Relaxed structures: Pnma PdSi(111) on F-43m BP(110)

2 cells of PdSi(111) on 6 of BP(110), with [1-10] along [1-10]; the film is strained by +0.2% and −2.7% in the plane and +1.1% along its normal. The learned potential PET-MAD placed the film on the substrate, for up to three pairs of terminations. DFT then relaxed up to 6 Å on each side of the interface, with the rest of the substrate held and the rest of the film rigid, and the same atoms of each slab alone.

The strained slab of Pnma PdSi(111) alone (40 Pd and 40 Si atoms), relaxed in r2SCAN+rVV10:
80
Lattice="-6.4021 0 0 -3.201 -13.5809 0 0 0 25.6" pbc="T T F"
Pd -7.883 -8.011 6.776
Pd -6.282 -1.221 6.776
Pd -8.538 -12.077 7.061
Pd -6.937 -5.287 7.061
Si -6.273 -12.644 7.468
Si -4.673 -5.853 7.468
Si -2.37 -9.898 7.82
Si -0.769 -3.108 7.82
Pd -4.619 -10.847 7.938
Pd -3.019 -4.057 7.938
Si -6.202 -9.047 7.954
Si -4.601 -2.257 7.954
Pd -3.965 -8.108 8.218
Pd -2.365 -1.318 8.218
Si -3.866 -13.152 8.276
Si -2.265 -6.362 8.276
Pd -6.26 -6.887 9.225
Pd -4.66 -0.096 9.225
Pd -7.024 -10.939 9.413
Pd -5.424 -4.149 9.413
Si -4.702 -11.453 10.226
Si -3.101 -4.662 10.226
Pd -2.989 -9.733 10.414
Pd -1.388 -2.943 10.414
Si -7.048 -8.805 10.569
Si -4.557 -7.881 10.61
Si -5.447 -2.015 10.569
Si -2.957 -1.09 10.609
Pd -2.239 -6.968 10.747
Pd -0.638 -0.178 10.747
Si -8.56 -12.011 10.975
Si -6.959 -5.221 10.975
Pd -6.202 -12.496 11.784
Pd -4.601 -5.705 11.784
Pd -5.35 -9.79 12.069
Pd -3.749 -2.999 12.069
Si -2.951 -10.254 12.84
Si -1.351 -3.463 12.84
Pd -7.712 -8.482 13.074
Pd -6.112 -1.691 13.074
Si -4.507 -13.444 13.244
Si -5.332 -7.605 13.235
Si -2.906 -6.654 13.244
Si -3.732 -0.814 13.235
Pd -8.529 -12.566 13.408
Pd -6.929 -5.775 13.408
Si -6.884 -10.792 13.64
Si -5.284 -4.002 13.64
Pd -4.499 -11.297 14.408
Pd -2.898 -4.507 14.408
Pd -3.661 -8.584 14.668
Pd -2.06 -1.794 14.668
Si -7.704 -9.068 15.497
Si -6.103 -2.277 15.497
Pd -6.052 -7.326 15.609
Pd -4.451 -0.536 15.609
Si -5.271 -13.236 15.903
Si -3.67 -6.445 15.903
Si -9.243 -12.316 15.958
Pd -6.876 -11.4 15.999
Si -7.643 -5.526 15.958
Pd -5.276 -4.61 15.999
Si -5.216 -9.609 16.243
Si -3.615 -2.819 16.243
Pd -2.858 -10.108 16.949
Pd -1.257 -3.317 16.949
Pd -1.932 -7.441 17.415
Pd -0.332 -0.65 17.415
Si -6.081 -7.951 18.116
Si -4.481 -1.161 18.116
Pd -5.928 -13.061 18.266
Pd -4.327 -6.27 18.266
Si -3.529 -12.005 18.534
Si -7.588 -11.363 18.537
Pd -5.329 -10.308 18.502
Si -1.928 -5.215 18.534
Si -5.988 -4.572 18.537
Pd -3.728 -3.517 18.502
Si -3.683 -8.545 18.801
Si -2.082 -1.754 18.801
